Relaxed surfaces of FeAlCrO4 (Imma)

Miller indices refer to the conventional cell with roughly a = 5.8 Å, b = 6.0 Å, c = 8.2 Å. A slab's termination, or an adsorbate's site, needn't be the most stable one. Unless it was free, the lattice is the bulk crystal's, which may come from another functional.

A (110) slab with O added as an adsorbate (8 Al, 8 Cr, 8 Fe and 33 O atoms, net moment 10 μB), relaxed in RPBE with the first 29 atoms held:
57
Lattice="8.365 0 0 0 8.4046 0 0 0 22.6428" pbc="T T F"
Fe 5.425 3.399 6.445
O 0.068 3.907 6.759
O 5.959 6.428 6.814
O 1.894 2.23 6.927
O 3.999 4.475 6.873
O 4.259 8.238 6.871
O 8.212 0.211 7.047
O 6.456 1.985 7.041
Cr 1.971 4.224 7.012
Cr 6.24 8.347 7.018
Al 0.063 2.068 7.141
O 2.242 6.202 7.122
Al 4.096 6.413 7.124
Fe 7.024 4.985 7.456
Fe 3.113 1.045 7.793
O 6.356 0.158 8.969
O 8.206 2.022 9.001
O 2.182 4.336 8.963
O 4.044 6.2 8.996
Al 2.037 6.316 8.985
Cr 0.017 8.378 9.008
Al 6.277 2.088 9.131
O 4.323 2.163 9.143
O 6.188 4.03 9.084
Cr 4.18 4.179 9.052
O 0.155 6.392 9.14
O 2.033 8.273 9.126
Fe 1.07 3.158 10.082
Fe 5.251 7.36 10.061
O 6.172 2.173 11.005
O 4.299 4.066 11.018
Al 0.052 6.238 11.015
O 2.009 6.367 10.993
O 2.268 1.992 11.113
Cr 6.377 4.157 11.126
O 8.32 4.353 11.087
O 6.47 6.21 11.13
O 0.133 8.22 11.057
Cr 2.13 8.377 11.087
O 4.135 0.136 11.18
Al 4.285 2.121 11.157
Fe 3.205 5.249 12.31
Fe 7.628 0.798 12.652
O 4.034 2.011 13.014
Al 2.175 2.228 12.974
Al 6.261 6.273 12.98
Cr 4.322 0.022 13.127
O 6.532 4.4 13.083
O 8.234 6.191 13.059
O 2.272 0.283 13.227
O 1.977 4.062 13.186
O 4.424 6.419 13.192
O 0.313 2.267 13.279
O 6.23 8.114 13.353
Cr 0.05 4.171 13.564
Fe 0.843 7.632 13.724
O 8.359 4.337 15.146

A (110) slab with CO added as an adsorbate (8 Al, 1 C, 8 Cr, 8 Fe and 33 O atoms, net moment 6 μB), relaxed in RPBE with the first 29 atoms held:
58
Lattice="8.365 0 0 0 8.4046 0 0 0 22.6428" pbc="T T F"
Fe 5.425 3.399 6.445
O 0.068 3.907 6.759
O 5.959 6.428 6.814
O 1.894 2.23 6.927
O 3.999 4.475 6.873
O 4.259 8.238 6.871
O 8.212 0.211 7.047
O 6.456 1.985 7.041
Cr 1.971 4.224 7.012
Cr 6.24 8.347 7.018
Al 0.063 2.068 7.141
O 2.242 6.202 7.122
Al 4.096 6.413 7.124
Fe 7.024 4.985 7.456
Fe 3.113 1.045 7.793
O 6.356 0.158 8.969
O 8.206 2.022 9.001
O 2.182 4.336 8.963
O 4.044 6.2 8.996
Al 2.037 6.316 8.985
Cr 0.017 8.378 9.008
Al 6.277 2.088 9.131
O 4.323 2.163 9.143
O 6.188 4.03 9.084
Cr 4.18 4.179 9.052
O 0.155 6.392 9.14
O 2.033 8.273 9.126
Fe 1.07 3.158 10.082
Fe 5.251 7.36 10.061
O 6.167 2.187 11.003
O 4.288 4.068 11.016
Al 0.038 6.284 11.016
O 1.997 6.37 11.013
O 2.283 2.006 11.13
Cr 6.301 4.175 11.132
O 6.47 6.217 11.128
O 0.144 8.229 11.098
Cr 2.15 8.393 11.086
O 4.146 0.139 11.179
Al 4.285 2.114 11.16
O 8.324 4.353 11.175
Fe 3.21 5.238 12.349
Fe 7.642 0.793 12.695
O 4.066 1.996 13.022
Al 2.212 2.21 13.008
Al 6.254 6.269 12.997
Cr 4.34 0.021 13.13
Cr 0.065 4.145 13.124
O 6.461 4.407 13.087
O 8.211 6.179 13.055
O 2.297 0.263 13.173
O 2.049 4.036 13.249
O 4.421 6.431 13.201
O 0.352 2.234 13.304
O 6.233 8.114 13.352
Fe 0.919 7.557 13.671
C 0.662 7.758 15.353
O 0.48 7.911 16.501

A (110) slab (8 Al, 8 Cr, 8 Fe and 32 O atoms, net moment 8 μB), relaxed in RPBE with the first 29 atoms held:
56
Lattice="8.365 0 0 0 8.4046 0 0 0 22.6428" pbc="T T F"
Fe 5.425 3.399 6.445
O 0.068 3.907 6.759
O 5.959 6.428 6.814
O 1.894 2.23 6.927
O 3.999 4.475 6.873
O 4.259 8.238 6.871
O 8.212 0.211 7.047
O 6.456 1.985 7.041
Cr 1.971 4.224 7.012
Cr 6.24 8.347 7.018
Al 0.063 2.068 7.141
O 2.242 6.202 7.122
Al 4.096 6.413 7.124
Fe 7.024 4.985 7.456
Fe 3.113 1.045 7.793
O 6.356 0.158 8.969
O 8.206 2.022 9.001
O 2.182 4.336 8.963
O 4.044 6.2 8.996
Al 2.037 6.316 8.985
Cr 0.017 8.378 9.008
Al 6.277 2.088 9.131
O 4.323 2.163 9.143
O 6.188 4.03 9.084
Cr 4.18 4.179 9.052
O 0.155 6.392 9.14
O 2.033 8.273 9.126
Fe 1.07 3.158 10.082
Fe 5.251 7.36 10.061
O 6.166 2.19 11.003
O 4.288 4.071 11.017
Al 0.044 6.29 11.012
O 1.999 6.365 11
O 2.278 1.998 11.146
Cr 6.305 4.177 11.135
O 6.48 6.224 11.142
O 0.135 8.232 11.061
Cr 2.142 8.381 11.091
O 4.141 0.134 11.18
Al 4.285 2.114 11.159
O 8.33 4.361 11.175
Fe 3.203 5.25 12.348
Fe 7.662 0.78 12.692
O 4.079 1.999 13.022
Al 2.225 2.21 13.017
Al 6.258 6.27 13.001
Cr 4.349 0.021 13.131
Cr 0.081 4.144 13.125
O 6.474 4.413 13.095
O 8.229 6.186 13.104
O 4.426 6.431 13.215
O 2.32 0.27 13.265
O 0.363 2.225 13.328
O 2.061 4.036 13.271
O 6.252 8.107 13.387
Fe 0.895 7.602 13.698

A (110) slab (12 Al, 12 Cr, 12 Fe and 48 O atoms, net moment 12 μB), relaxed in r2SCAN:
84
Lattice="8.2737 0 0 0 8.1766 0 0 0 26.6838" pbc="T T F"
Fe 7.815 4.585 7.744
O 6.407 0.187 8.087
O 8.085 2.005 8.099
O 2.199 4.331 8.051
Cr 0.074 0.056 8.224
O 6.153 3.855 8.199
Cr 4.141 4.075 8.23
O 4.004 6.017 8.152
O 0.274 6.214 8.316
O 2.018 7.985 8.296
Al 6.225 1.951 8.392
O 4.386 2.13 8.377
Al 2.22 6.156 8.4
Fe 1.128 3.06 8.965
Fe 5.221 7.198 8.976
Cr 2.168 0.031 10.226
Al 4.185 2.042 10.203
O 6.152 2.125 10.236
O 4.317 3.979 10.175
O 2 6.21 10.235
O 0.171 8.057 10.171
O 4.149 0.138 10.334
Cr 6.298 4.106 10.257
O 0.027 4.224 10.342
O 6.442 6.093 10.35
Al 0.083 6.155 10.264
O 2.272 2.025 10.376
Fe 7.403 1.047 11.351
Fe 3.263 5.12 11.37
O 2.29 0.185 12.236
O 4.104 2.014 12.152
O 6.423 4.268 12.213
O 8.246 6.102 12.17
Cr 4.267 0.03 12.286
Al 2.195 2.066 12.287
Cr 0.136 4.109 12.305
Al 6.331 6.163 12.271
O 2.115 3.965 12.4
O 4.433 6.234 12.448
O 6.256 8.056 12.386
O 0.295 2.138 12.47
Fe 5.328 2.982 13.336
Fe 1.22 7.071 13.348
O 2.114 2.145 14.235
O 6.253 6.227 14.213
O 0.292 3.968 14.298
O 4.433 8.053 14.284
Cr 6.411 0.02 14.379
Al 0.216 2.075 14.413
Cr 2.28 4.118 14.398
O 4.258 4.273 14.447
Al 4.353 6.155 14.397
O 0.124 0.179 14.47
O 6.575 2.014 14.514
O 2.443 6.103 14.532
Fe 3.285 1.031 15.314
Fe 7.418 5.136 15.332
O 6.52 0.136 16.342
O 0.105 2.005 16.334
O 4.276 6.113 16.307
Cr 0.249 0.017 16.427
O 4.547 2.122 16.449
Al 6.464 2.067 16.42
O 2.398 4.227 16.35
O 0.395 6.213 16.448
O 6.376 3.969 16.513
Cr 4.38 4.119 16.458
Al 2.363 6.131 16.481
O 2.23 8.068 16.509
Fe 1.327 3.11 17.708
Fe 5.42 7.148 17.719
Al 4.328 2.067 18.284
Al 0.323 6.04 18.292
O 2.162 6.218 18.307
O 6.274 2.126 18.368
O 4.529 3.897 18.388
O 2.543 1.929 18.532
Cr 6.474 4.145 18.46
O 0.395 7.943 18.485
Cr 2.406 8.163 18.454
O 4.349 0.243 18.633
O 0.141 4.275 18.597
O 6.736 6.093 18.584
Fe 7.007 0.497 18.94

A (110) slab (6 Al, 6 Cr, 6 Fe and 24 O atoms, net moment 6 μB), relaxed in r2SCAN with the first 14 atoms held:
42
Lattice="5.8162 0 0 0.0687 5.8158 0 0 0 25.7993" pbc="T T F"
O 0.284 5.814 11.338
O 2.874 5.798 11.275
Cr 1.52 1.502 11.424
Al 1.554 4.41 11.424
O 2.825 3.006 11.509
O 0.234 3.022 11.573
Fe 4.35 0.158 12.457
O 1.535 4.307 13.342
O 1.52 1.717 13.405
Al 0.132 3.004 13.491
Cr 3.04 3.004 13.491
O 4.545 1.701 13.64
O 4.559 4.291 13.577
Fe 1.66 0.035 14.525
O 3.158 2.869 7.301
O 5.582 0.076 7.437
O 5.624 2.846 7.363
Cr 4.401 4.392 7.416
O 3.109 0.096 7.508
Al 4.361 1.489 7.529
Fe 1.498 2.922 8.16
Cr 0.033 0.034 9.345
Al 2.883 0.022 9.32
O 4.399 4.563 9.332
O 4.336 1.32 9.404
O 1.522 1.359 9.451
O 1.579 4.496 9.481
Fe 4.459 2.957 10.404
O 0.052 2.97 15.407
O 3.277 2.987 15.528
O 0.013 0.163 15.559
O 3.249 0.19 15.646
Al 4.594 1.561 15.551
Cr 4.615 4.504 15.562
Fe 1.499 3.127 16.692
Al 3.093 0.186 17.477
O 4.522 1.451 17.506
O 4.553 4.716 17.613
Cr 0.295 0.187 17.848
O 1.921 4.689 17.838
O 1.89 1.489 17.878
Fe 3.539 3.078 17.998

A (001) slab (12 Al, 12 Cr, 12 Fe and 48 O atoms, net moment 12 μB), relaxed in r2SCAN with the first 30 atoms held:
84
Lattice="5.7528 0 0 0 11.8928 0 0 0 26.5448" pbc="T T F"
Fe 2.876 4.46 11.228
Fe 2.876 10.406 11.228
O 1.319 1.487 12.218
O 4.434 1.487 12.218
O 1.319 7.433 12.218
O 4.434 7.433 12.218
Cr 0 0 12.371
Cr 0 2.973 12.371
Cr 0 5.946 12.371
Cr 0 8.92 12.371
O 1.319 4.46 12.523
O 4.434 4.46 12.523
O 1.319 10.406 12.523
O 4.434 10.406 12.523
Fe 2.876 1.487 13.513
Fe 2.876 7.433 13.513
O 0 3.188 14.356
Al 1.438 4.46 14.415
Al 4.315 4.46 14.415
O 0 5.732 14.356
O 0 9.134 14.356
Al 1.438 10.406 14.415
Al 4.315 10.406 14.415
O 0 11.678 14.356
O 2.876 3.188 14.474
O 2.876 5.732 14.474
O 2.876 9.134 14.474
O 2.876 11.678 14.474
Fe 0 1.487 15.317
Fe 0 7.433 15.317
Fe 0 2.332 7.811
O 1.593 4.485 8.12
O 4.16 4.485 8.12
Cr 2.876 3.03 8.184
O 1.619 10.415 8.28
O 4.134 10.415 8.28
O 1.577 1.489 8.41
O 4.176 1.489 8.41
Cr 2.876 5.979 8.364
Cr 2.876 8.902 8.409
Cr 2.876 11.83 8.367
O 1.609 7.438 8.466
O 4.144 7.438 8.466
Fe 0 4.52 9.074
Fe 0 10.394 9.219
O 2.876 0.228 10.277
Al 1.44 1.522 10.336
Al 4.312 1.522 10.336
O 2.876 2.759 10.345
O 2.876 6.145 10.288
Al 1.404 7.426 10.3
Al 4.349 7.426 10.3
O 2.876 8.702 10.319
O 0 0.211 10.373
O 0 2.819 10.387
O 0 6.124 10.402
O 0 8.744 10.394
O 1.536 4.46 16.319
O 4.216 4.46 16.319
O 1.536 10.406 16.332
O 4.217 10.406 16.332
Cr 2.876 2.996 16.44
Cr 2.876 5.924 16.44
O 1.575 1.503 16.496
O 4.178 1.503 16.496
O 1.575 7.417 16.496
O 4.178 7.417 16.496
Cr 2.876 8.94 16.476
Cr 2.876 11.873 16.476
Fe 0 10.406 17.707
Fe 0 4.46 17.88
Al 1.386 1.423 18.332
Al 4.367 1.423 18.332
Al 1.386 7.497 18.333
Al 4.367 7.497 18.333
O 2.876 0.298 18.412
O 2.876 8.621 18.412
O 0 0.238 18.519
O 2.876 2.687 18.507
O 2.876 6.232 18.508
O 0 8.682 18.52
O 0 2.658 18.566
O 0 6.261 18.566
Fe 2.876 4.46 18.987

A (121) slab (10 Al, 10 Cr, 10 Fe and 40 O atoms, net moment 10 μB), relaxed in r2SCAN with the first 25 atoms held:
70
Lattice="5.8162 0 0 -2.9138 9.567 0 0 0 26.9112" pbc="T T F"
O 1.686 3.016 11.236
O 4.276 3.003 11.172
Al 3.005 1.7 11.702
O 1.735 0.397 12.231
O 4.325 0.384 12.167
O 2.971 4.985 12.325
O 0.18 5.101 12.529
Fe 3.112 6.986 12.607
Al 1.583 3.861 12.958
Cr 4.491 3.861 12.958
Cr 0.126 8.645 12.958
Fe 0.054 0.737 13.309
O 2.986 2.622 13.387
O 0.194 2.737 13.592
O -1.159 7.338 13.75
O 1.431 7.325 13.686
Al 0.16 6.022 14.215
O -1.11 4.72 14.744
O 1.48 4.706 14.68
O 0.126 9.307 14.838
O -2.665 9.423 15.043
Fe 3.18 1.741 15.12
Cr 0.195 3.4 15.472
Al -1.262 8.184 15.472
Cr 1.646 8.184 15.472
O 1.488 1.078 7.2
O -0.037 5.869 7.293
O 3.007 5.986 7.586
Cr 0.13 0.127 7.929
Fe 0.069 7.627 7.89
Cr 1.454 4.85 7.987
Al -1.388 4.92 8.101
Fe 2.602 1.81 8.386
O -0.065 3.708 8.447
O 3.023 3.67 8.543
O -1.542 8.221 8.707
O 1.659 8.316 8.697
Al 2.951 6.964 9.157
O 1.672 5.641 9.75
O -1.561 5.674 9.797
O 0.016 0.679 9.873
O 3.02 0.779 10.013
Fe 0.112 2.605 9.955
Al 1.518 9.125 10.424
Cr 2.981 4.317 10.474
Cr -1.396 9.106 10.464
Fe 0.089 6.058 10.815
O 2.899 7.882 10.88
O 0.126 7.994 11.083
Fe 3.07 5.109 15.734
O 0.128 6.941 15.922
O 3.156 7.054 16.097
O 1.518 2.103 16.151
O 4.744 2.083 16.151
Al 0.288 0.816 16.754
O -1.364 9.01 17.205
O 1.862 9.076 17.23
O 0.135 4.098 17.345
O 3.282 4.172 17.501
Al 4.612 2.836 17.847
Fe -0.007 6.024 17.829
Cr 3.095 7.715 17.949
Fe 3.142 0.156 17.993
Cr 1.697 2.959 18.115
O 0.182 1.745 18.342
O 1.693 6.57 18.475
O 3.261 1.889 18.568
O -1.607 6.369 18.817
Al 2.801 5.251 18.917
O 1.86 4.031 19.646

A (211) slab (10 Al, 10 Cr, 10 Fe and 40 O atoms, net moment 10 μB), relaxed in r2SCAN with the first 23 atoms held:
70
Lattice="5.8162 0 0 -2.7077 9.7409 0 0 0 26.1126" pbc="T T F"
O 2.825 3.636 11.006
O -1.203 8.624 11.021
O 0.234 3.677 11.057
Cr 1.52 2.238 11.567
O 0.215 0.839 12.128
O 2.805 0.798 12.077
O 1.535 5.592 12.113
O -1.257 5.677 12.332
Fe 1.729 7.491 12.529
Al 0.132 4.475 12.801
Cr 3.04 4.475 12.801
Al -1.222 9.345 12.801
Fe 4.35 1.459 13.073
O 1.52 3.273 13.27
O 4.545 3.358 13.489
O 0.049 8.111 13.474
O 3.274 8.152 13.525
Cr -1.256 6.713 14.035
O 0.029 5.273 14.546
O 1.466 0.326 14.582
O 3.255 5.314 14.596
O 4.491 0.411 14.801
Fe 1.66 2.225 14.998
O 2.998 1.488 7.266
O -1.401 6.469 7.32
O -0.049 1.665 7.425
O 1.634 6.452 7.448
Fe -1.296 8.264 7.833
Cr 0.078 5.364 7.914
Al 4.396 0.732 7.961
Al 3.047 5.431 8.02
Fe 1.545 2.177 8.054
O 4.371 4.247 8.354
O 1.609 4.156 8.525
O 2.848 8.971 8.502
O 0.312 8.946 8.627
Cr 1.594 7.544 9.078
O 0.303 6.117 9.676
O 2.85 6.121 9.738
O 4.317 1.169 9.787
Fe 4.457 3.139 9.849
O 1.525 1.229 9.868
Cr 0.007 0.017 10.34
Al 2.92 0.006 10.342
Al 1.551 4.845 10.33
Fe -1.322 6.709 10.604
O 1.61 8.553 10.824
Al 4.564 4.097 15.279
Al 3.163 8.934 15.251
Cr 0.255 8.95 15.252
Fe 1.63 5.779 15.586
O -1.258 7.731 15.763
O 0.001 2.832 15.902
O 3.25 2.876 15.916
O 1.746 7.803 15.87
Cr 4.529 1.464 16.527
O 3.049 9.714 17.048
O 3.206 0.057 17.088
O -1.305 4.828 17.074
O 1.8 4.826 17.32
Al 3.123 3.556 17.636
Al 1.699 8.43 17.605
Fe 1.548 0.8 17.747
Fe -1.251 6.843 17.653
Cr 0.212 3.673 17.768
O 4.507 2.511 18.182
O 1.734 2.553 18.308
O 2.907 7.369 18.423
O 0.362 7.48 18.39
Cr 1.599 5.997 18.822

A (001) slab (24 Al, 24 Cr, 24 Fe and 96 O atoms, net moment 24 μB), relaxed in r2SCAN with the first 60 atoms held:
168
Lattice="11.5056 0 0 0 11.8928 0 0 0 26.5448" pbc="T T F"
Fe 2.876 4.46 11.228
Fe 8.629 4.46 11.228
Fe 2.876 10.406 11.228
Fe 8.629 10.406 11.228
O 1.319 1.487 12.218
O 4.434 1.487 12.218
O 7.072 1.487 12.218
O 10.186 1.487 12.218
O 1.319 7.433 12.218
O 4.434 7.433 12.218
O 7.072 7.433 12.218
O 10.186 7.433 12.218
Cr 0 0 12.371
Cr 5.753 0 12.371
Cr 0 2.973 12.371
Cr 5.753 2.973 12.371
Cr 0 5.946 12.371
Cr 5.753 5.946 12.371
Cr 0 8.92 12.371
Cr 5.753 8.92 12.371
O 1.319 4.46 12.523
O 4.434 4.46 12.523
O 7.072 4.46 12.523
O 10.186 4.46 12.523
O 1.319 10.406 12.523
O 4.434 10.406 12.523
O 7.072 10.406 12.523
O 10.186 10.406 12.523
Fe 2.876 1.487 13.513
Fe 8.629 1.487 13.513
Fe 2.876 7.433 13.513
Fe 8.629 7.433 13.513
O 0 3.188 14.356
O 5.753 3.188 14.356
Al 1.438 4.46 14.415
Al 4.315 4.46 14.415
Al 7.191 4.46 14.415
Al 10.067 4.46 14.415
O 0 5.732 14.356
O 5.753 5.732 14.356
O 0 9.134 14.356
O 5.753 9.134 14.356
Al 1.438 10.406 14.415
Al 4.315 10.406 14.415
Al 7.191 10.406 14.415
Al 10.067 10.406 14.415
O 0 11.678 14.356
O 5.753 11.678 14.356
O 2.876 3.188 14.474
O 8.629 3.188 14.474
O 2.876 5.732 14.474
O 8.629 5.732 14.474
O 2.876 9.134 14.474
O 8.629 9.134 14.474
O 2.876 11.678 14.474
O 8.629 11.678 14.474
Fe 0 1.487 15.317
Fe 5.753 1.487 15.317
Fe 0 7.433 15.317
Fe 5.753 7.433 15.317
Fe 11.493 2.106 7.829
O 4.236 4.477 8.015
O 7.158 4.542 8.044
Cr 8.529 3.042 8.164
O 1.628 4.46 8.22
O 9.847 4.489 8.169
O 4.182 10.401 8.233
O 7.331 10.402 8.239
Fe 5.788 3.007 8.295
Fe 5.73 5.884 8.324
O 1.685 10.408 8.279
O 9.831 10.424 8.272
Cr 2.959 11.854 8.337
O 1.658 1.517 8.378
O 9.841 1.506 8.385
O 4.257 1.568 8.448
Cr 2.961 3.057 8.366
Cr 2.858 5.942 8.376
Cr 8.621 5.957 8.387
O 4.249 7.346 8.444
O 1.655 7.437 8.445
O 9.853 7.429 8.448
Cr 2.912 8.92 8.375
Cr 8.604 8.924 8.385
Cr 8.542 11.86 8.358
O 7.245 1.529 8.455
O 7.278 7.397 8.47
Fe 11.466 4.421 9.076
Fe 5.755 10.411 9.242
Fe 11.503 10.377 9.154
O 2.885 0.224 10.274
O 8.616 0.22 10.27
Al 1.434 1.482 10.338
Al 4.347 1.476 10.341
Al 7.194 1.524 10.344
Al 10.04 1.517 10.341
O 2.868 2.755 10.292
O 2.879 6.156 10.288
O 8.627 6.162 10.299
Al 1.4 7.423 10.289
Al 4.338 7.443 10.349
Al 10.107 7.422 10.291
Al 7.172 7.454 10.347
O 2.908 8.702 10.283
O 8.619 8.707 10.294
O 5.752 0.143 10.395
O 11.501 0.222 10.351
O 5.749 2.719 10.39
O 0.002 2.804 10.37
O 8.636 2.756 10.375
O 0.001 6.11 10.379
O 5.759 6.222 10.387
O 0.004 8.726 10.379
O 5.749 8.787 10.396
O 1.525 4.46 16.331
O 4.21 4.46 16.321
O 7.295 4.46 16.321
O 9.98 4.46 16.331
O 1.542 10.407 16.333
O 4.222 10.406 16.333
O 7.286 10.406 16.333
O 9.967 10.406 16.332
Cr 2.873 2.991 16.436
Cr 8.629 2.991 16.435
Cr 2.872 5.929 16.436
Cr 8.629 5.929 16.436
O 1.575 1.494 16.499
O 4.18 1.513 16.506
O 7.326 1.505 16.506
O 9.931 1.502 16.499
O 1.575 7.426 16.5
O 4.18 7.407 16.506
O 7.327 7.414 16.506
O 9.932 7.418 16.5
Cr 2.885 8.941 16.477
Cr 8.627 8.941 16.477
Cr 2.885 11.872 16.477
Cr 8.626 11.872 16.476
Fe 0.001 10.406 17.702
Fe 5.754 10.406 17.716
Fe 5.762 4.46 17.855
Fe 11.504 4.46 17.923
Al 1.39 1.406 18.333
Al 4.369 1.428 18.34
Al 7.138 1.424 18.34
Al 10.116 1.407 18.334
Al 1.39 7.514 18.334
Al 4.369 7.491 18.34
Al 7.138 7.496 18.34
Al 10.116 7.512 18.335
O 2.885 0.298 18.417
O 8.625 0.296 18.416
O 2.885 8.622 18.417
O 8.625 8.624 18.417
O 0 0.236 18.526
O 5.753 0.244 18.526
O 2.852 2.688 18.514
O 8.646 2.684 18.517
O 2.852 6.232 18.515
O 8.646 6.236 18.517
O 0 8.684 18.526
O 5.753 8.676 18.525
O 5.753 2.67 18.584
O 11.504 2.652 18.571
O 5.753 6.249 18.584
O 11.504 6.267 18.572
Fe 2.579 4.46 18.905
Fe 8.885 4.46 18.899

A (001) slab (24 Al, 24 Cr, 24 Fe and 96 O atoms, net moment 24 μB), relaxed in r2SCAN with the first 60 atoms held:
168
Lattice="11.5056 0 0 0 11.8928 0 0 0 26.5448" pbc="T T F"
Fe 2.876 4.46 11.228
Fe 8.629 4.46 11.228
Fe 2.876 10.406 11.228
Fe 8.629 10.406 11.228
O 1.319 1.487 12.218
O 4.434 1.487 12.218
O 7.072 1.487 12.218
O 10.186 1.487 12.218
O 1.319 7.433 12.218
O 4.434 7.433 12.218
O 7.072 7.433 12.218
O 10.186 7.433 12.218
Cr 0 0 12.371
Cr 5.753 0 12.371
Cr 0 2.973 12.371
Cr 5.753 2.973 12.371
Cr 0 5.946 12.371
Cr 5.753 5.946 12.371
Cr 0 8.92 12.371
Cr 5.753 8.92 12.371
O 1.319 4.46 12.523
O 4.434 4.46 12.523
O 7.072 4.46 12.523
O 10.186 4.46 12.523
O 1.319 10.406 12.523
O 4.434 10.406 12.523
O 7.072 10.406 12.523
O 10.186 10.406 12.523
Fe 2.876 1.487 13.513
Fe 8.629 1.487 13.513
Fe 2.876 7.433 13.513
Fe 8.629 7.433 13.513
O 0 3.188 14.356
O 5.753 3.188 14.356
Al 1.438 4.46 14.415
Al 4.315 4.46 14.415
Al 7.191 4.46 14.415
Al 10.067 4.46 14.415
O 0 5.732 14.356
O 5.753 5.732 14.356
O 0 9.134 14.356
O 5.753 9.134 14.356
Al 1.438 10.406 14.415
Al 4.315 10.406 14.415
Al 7.191 10.406 14.415
Al 10.067 10.406 14.415
O 0 11.678 14.356
O 5.753 11.678 14.356
O 2.876 3.188 14.474
O 8.629 3.188 14.474
O 2.876 5.732 14.474
O 8.629 5.732 14.474
O 2.876 9.134 14.474
O 8.629 9.134 14.474
O 2.876 11.678 14.474
O 8.629 11.678 14.474
Fe 0 1.487 15.317
Fe 5.753 1.487 15.317
Fe 0 7.433 15.317
Fe 5.753 7.433 15.317
Fe 11.494 2.096 7.828
O 4.25 4.468 8.028
O 7.161 4.55 8.041
Cr 8.528 3.048 8.165
O 1.636 4.458 8.219
O 9.846 4.494 8.167
O 4.178 10.395 8.229
O 7.335 10.405 8.23
Fe 5.791 3.006 8.299
Fe 5.735 5.89 8.327
O 1.682 10.406 8.277
O 9.832 10.427 8.274
Cr 2.963 11.851 8.335
O 1.66 1.516 8.381
O 9.838 1.51 8.385
O 4.256 1.563 8.449
Cr 2.962 3.052 8.367
Cr 2.862 5.938 8.378
Cr 8.623 5.96 8.386
O 4.25 7.344 8.445
O 1.656 7.429 8.443
O 9.854 7.433 8.449
Cr 2.908 8.918 8.373
Cr 8.605 8.928 8.384
Cr 8.543 11.862 8.355
O 7.24 1.537 8.451
O 7.278 7.4 8.469
Fe 11.469 4.422 9.068
Fe 5.757 10.408 9.232
Fe 11.504 10.38 9.154
O 2.889 0.223 10.275
O 8.615 0.221 10.269
Al 1.435 1.48 10.339
Al 4.348 1.473 10.34
Al 7.192 1.521 10.344
Al 10.041 1.519 10.34
O 2.869 2.754 10.295
O 2.88 6.155 10.289
O 8.627 6.162 10.299
Al 1.399 7.421 10.287
Al 4.338 7.447 10.35
Al 10.107 7.422 10.29
Al 7.171 7.456 10.347
O 2.9 8.7 10.282
O 8.618 8.708 10.294
O 5.754 0.146 10.396
O 11.501 0.22 10.351
O 5.747 2.721 10.389
O 0.002 2.802 10.371
O 8.634 2.757 10.375
O 0.001 6.11 10.379
O 5.759 6.221 10.387
O 0.004 8.727 10.379
O 5.748 8.784 10.397
O 1.53 4.462 16.316
O 4.218 4.462 16.323
O 7.288 4.458 16.316
O 9.972 4.457 16.323
O 1.537 10.409 16.33
O 4.219 10.409 16.331
O 7.287 10.404 16.331
O 9.971 10.404 16.33
Cr 2.876 3.006 16.444
Cr 8.632 2.99 16.436
Cr 2.873 5.924 16.44
Cr 8.63 5.92 16.44
O 1.574 1.509 16.496
O 4.18 1.512 16.497
O 7.327 1.494 16.497
O 9.932 1.492 16.495
O 1.574 7.425 16.496
O 4.18 7.414 16.497
O 7.327 7.419 16.496
O 9.933 7.413 16.496
Cr 2.88 8.942 16.477
Cr 8.631 8.937 16.475
Cr 2.878 11.88 16.473
Cr 8.628 11.866 16.479
Fe 0.002 10.406 17.697
Fe 5.75 10.406 17.704
Fe 0.027 4.46 17.925
Fe 5.795 4.46 17.897
Al 1.389 1.418 18.335
Al 4.364 1.425 18.336
Al 7.141 1.414 18.335
Al 10.117 1.412 18.335
Al 1.39 7.508 18.335
Al 4.365 7.497 18.336
Al 7.142 7.503 18.335
Al 10.118 7.502 18.335
O 2.878 0.293 18.406
O 8.629 0.283 18.411
O 2.881 8.633 18.409
O 8.631 8.631 18.408
O 0.002 0.231 18.515
O 5.75 0.236 18.517
O 2.871 2.677 18.518
O 8.631 2.667 18.514
O 2.87 6.249 18.515
O 8.629 6.247 18.517
O 0 8.688 18.516
O 5.753 8.684 18.517
O 11.502 2.648 18.573
O 5.756 2.656 18.571
O 0 6.271 18.573
O 5.754 6.264 18.571
Fe 2.776 4.463 18.921
Fe 8.628 4.457 18.905
